Relaxed structures: Fm-3m Rh(111) on Cmce LaOS(110)

14 cells of Rh(111) on 2 of LaOS(110), with [2-31] along [1-10]; the film is strained by +1.8% and −3.7% in the plane and +0.7% along its normal. The learned potential PET-MAD placed the film on the substrate, for up to three pairs of terminations. DFT then relaxed up to 6 Å on each side of the interface, with the rest of the substrate held and the rest of the film rigid, and the same atoms of each slab alone.

The interface (La28O28Rh84S28), relaxed in r2SCAN+rVV10:
168
Lattice="0 7.23 0 -11.8452 0 0 0 0 44.8" pbc="T T F"
S -8.017 0.259 6.829
S -2.094 0.259 6.829
La -11.835 5.305 7.166
La -5.913 5.305 7.166
O -7.3 3.823 7.823
O -1.377 3.823 7.823
O -10.489 3.751 7.89
O -4.566 3.751 7.89
S -9.521 7.078 8.256
S -3.599 7.078 8.256
La -5.96 2.023 8.593
La -0.038 2.023 8.593
La -8.891 4.139 9.504
La -2.968 4.139 9.504
S -6.635 6.43 9.757
S -0.712 6.43 9.757
O -7.408 2.459 10.381
O -1.486 2.459 10.381
O -10.376 2.421 10.451
O -4.453 2.421 10.451
S -11.066 5.774 11.095
S -5.143 5.774 11.095
La -8.893 0.781 11.279
La -2.97 0.781 11.279
La -5.923 2.924 12.236
La 0 2.924 12.236
S -8.143 5.163 12.431
S -2.221 5.163 12.431
O -10.364 1.231 13.135
O -4.442 1.231 13.135
O -7.403 1.258 13.076
O -1.481 1.258 13.076
S -9.624 4.556 13.78
S -3.702 4.556 13.78
La -5.923 6.795 13.976
La 0 6.795 13.976
La -8.884 1.709 14.939
La -2.961 1.709 14.939
S -6.663 3.948 15.135
S -0.741 3.948 15.135
O -10.364 0.016 15.839
O -7.403 0.043 15.78
O -4.442 0.016 15.839
O -1.481 0.043 15.78
S -11.104 3.342 16.484
S -5.182 3.342 16.484
La -8.884 5.58 16.679
La -2.961 5.58 16.679
La -5.923 0.494 17.643
La 0 0.494 17.643
S -8.143 2.733 17.838
S -2.221 2.733 17.838
O -10.364 6.032 18.542
O -4.442 6.032 18.542
O -7.403 6.058 18.483
O -1.481 6.058 18.483
S -9.624 2.127 19.187
S -3.702 2.127 19.187
La -5.923 4.365 19.382
La 0 4.365 19.382
La -8.885 6.483 20.387
La -2.963 6.497 20.372
S -6.69 1.509 20.553
S -0.701 1.499 20.578
O -10.423 4.834 21.231
O -7.431 4.828 21.171
O -4.496 4.842 21.195
O -1.506 4.831 21.154
S -5.123 0.847 21.788
S -11.013 0.838 21.86
La -3.058 3.147 22.118
La -8.985 3.149 22.202
La -6.018 5.276 23.003
La -0.123 5.281 23.019
S -2.474 0.234 23.331
S -8.272 0.193 23.452
O -4.659 3.522 23.699
O -10.627 3.528 23.792
O -7.394 3.578 23.795
O -1.532 3.618 23.795
La -6.041 1.946 24.367
La -0.233 1.965 24.383
S -3.944 6.028 25.459
S -10.331 6.564 25.472
Rh -10.126 0.902 27.077
Rh -1.646 3.943 27.134
Rh -4.215 4.444 27.052
Rh -9.246 5.463 27.096
Rh -0.004 6.013 27.084
Rh -2.483 6.557 27.069
Rh -5.081 7.101 27.06
Rh -7.586 0.344 27.159
Rh -0.857 1.373 27.243
Rh -3.363 1.95 27.154
Rh -8.437 2.936 27.154
Rh -10.967 3.426 27.166
Rh -6.764 4.977 27.159
Rh -5.904 2.415 27.252
Rh -3.62 0.368 29.303
Rh -6.168 0.872 29.334
Rh -8.701 1.404 29.294
Rh -11.23 1.92 29.331
Rh -1.932 2.452 29.33
Rh -4.463 2.961 29.346
Rh -7.01 3.484 29.338
Rh -9.546 3.996 29.332
Rh -0.234 4.512 29.297
Rh -2.776 5.021 29.309
Rh -5.306 5.54 29.307
Rh -7.851 6.052 29.314
Rh -10.393 6.567 29.338
Rh -1.082 7.067 29.323
Rh -11.497 0.405 31.509
Rh -2.198 0.917 31.492
Rh -4.741 1.418 31.498
Rh -7.277 1.964 31.517
Rh -9.812 2.459 31.5
Rh -0.513 2.984 31.512
Rh -3.05 3.497 31.501
Rh -5.587 4.013 31.501
Rh -8.127 4.536 31.503
Rh -10.666 5.043 31.495
Rh -1.353 5.562 31.492
Rh -3.889 6.08 31.482
Rh -6.426 6.589 31.501
Rh -8.959 7.119 31.49
Rh -7.535 0.422 33.697
Rh -10.073 0.939 33.697
Rh -0.766 1.455 33.697
Rh -3.304 1.971 33.697
Rh -5.843 2.488 33.697
Rh -8.381 3.004 33.697
Rh -10.919 3.521 33.697
Rh -1.612 4.037 33.697
Rh -4.151 4.554 33.697
Rh -6.689 5.07 33.697
Rh -9.227 5.587 33.697
Rh -11.765 6.103 33.697
Rh -2.458 6.619 33.697
Rh -4.997 7.136 33.697
Rh -3.57 0.451 35.871
Rh -6.109 0.968 35.871
Rh -8.647 1.484 35.871
Rh -11.185 2.001 35.871
Rh -1.878 2.517 35.871
Rh -4.416 3.033 35.871
Rh -6.955 3.55 35.871
Rh -9.493 4.066 35.871
Rh -0.186 4.583 35.871
Rh -2.724 5.099 35.871
Rh -5.262 5.615 35.871
Rh -7.801 6.132 35.871
Rh -10.339 6.648 35.871
Rh -1.032 7.165 35.871
Rh -11.449 0.476 38.024
Rh -2.142 0.993 38.024
Rh -4.68 1.509 38.024
Rh -7.218 2.026 38.024
Rh -9.757 2.542 38.024
Rh -0.45 3.058 38.024
Rh -2.988 3.575 38.024
Rh -5.526 4.091 38.024
Rh -8.064 4.608 38.024
Rh -10.603 5.124 38.024
Rh -1.296 5.641 38.024
Rh -3.834 6.157 38.024
Rh -6.372 6.673 38.024
Rh -8.91 7.19 38.024

The strained slab of Fm-3m Rh(111) alone (Rh84), relaxed in r2SCAN+rVV10:
84
Lattice="0 7.23 0 -11.8452 0 0 0 0 24" pbc="T T F"
Rh -7.609 0.326 6.574
Rh -10.147 0.843 6.574
Rh -0.84 1.359 6.574
Rh -3.379 1.877 6.574
Rh -5.917 2.392 6.574
Rh -8.455 2.909 6.574
Rh -10.993 3.425 6.574
Rh -1.686 3.942 6.574
Rh -4.225 4.457 6.574
Rh -6.763 4.975 6.574
Rh -9.301 5.491 6.574
Rh -11.839 6.007 6.574
Rh -2.532 6.524 6.574
Rh -5.071 7.04 6.574
Rh -3.633 0.363 8.726
Rh -6.172 0.88 8.727
Rh -8.71 1.396 8.726
Rh -11.248 1.913 8.726
Rh -1.941 2.429 8.726
Rh -4.48 2.946 8.727
Rh -7.018 3.462 8.726
Rh -9.556 3.978 8.726
Rh -0.249 4.495 8.726
Rh -2.787 5.011 8.727
Rh -5.326 5.528 8.726
Rh -7.864 6.044 8.727
Rh -10.402 6.561 8.726
Rh -1.095 7.077 8.726
Rh -11.525 0.39 10.905
Rh -2.218 0.906 10.905
Rh -4.756 1.423 10.905
Rh -7.295 1.939 10.905
Rh -9.833 2.455 10.905
Rh -0.526 2.972 10.905
Rh -3.064 3.488 10.905
Rh -5.602 4.005 10.905
Rh -8.141 4.521 10.905
Rh -10.679 5.037 10.905
Rh -1.372 5.554 10.905
Rh -3.91 6.07 10.905
Rh -6.449 6.587 10.905
Rh -8.987 7.103 10.905
Rh -7.553 0.407 13.105
Rh -10.091 0.924 13.105
Rh -0.784 1.44 13.105
Rh -3.322 1.956 13.105
Rh -5.86 2.473 13.105
Rh -8.399 2.989 13.105
Rh -10.937 3.506 13.105
Rh -1.63 4.022 13.105
Rh -4.168 4.539 13.105
Rh -6.707 5.055 13.105
Rh -9.245 5.572 13.105
Rh -11.783 6.088 13.105
Rh -2.476 6.604 13.105
Rh -5.014 7.121 13.105
Rh -3.588 0.436 15.279
Rh -6.126 0.953 15.279
Rh -8.665 1.469 15.279
Rh -11.203 1.986 15.279
Rh -1.896 2.502 15.279
Rh -4.434 3.018 15.279
Rh -6.972 3.535 15.279
Rh -9.511 4.051 15.279
Rh -0.204 4.568 15.279
Rh -2.742 5.084 15.279
Rh -5.28 5.601 15.279
Rh -7.818 6.117 15.279
Rh -10.357 6.633 15.279
Rh -1.05 7.15 15.279
Rh -11.466 0.461 17.432
Rh -2.159 0.978 17.432
Rh -4.698 1.494 17.432
Rh -7.236 2.01 17.432
Rh -9.774 2.527 17.432
Rh -0.467 3.043 17.432
Rh -3.006 3.56 17.432
Rh -5.544 4.076 17.432
Rh -8.082 4.593 17.432
Rh -10.62 5.109 17.432
Rh -1.313 5.625 17.432
Rh -3.852 6.142 17.432
Rh -6.39 6.658 17.432
Rh -8.928 7.175 17.432
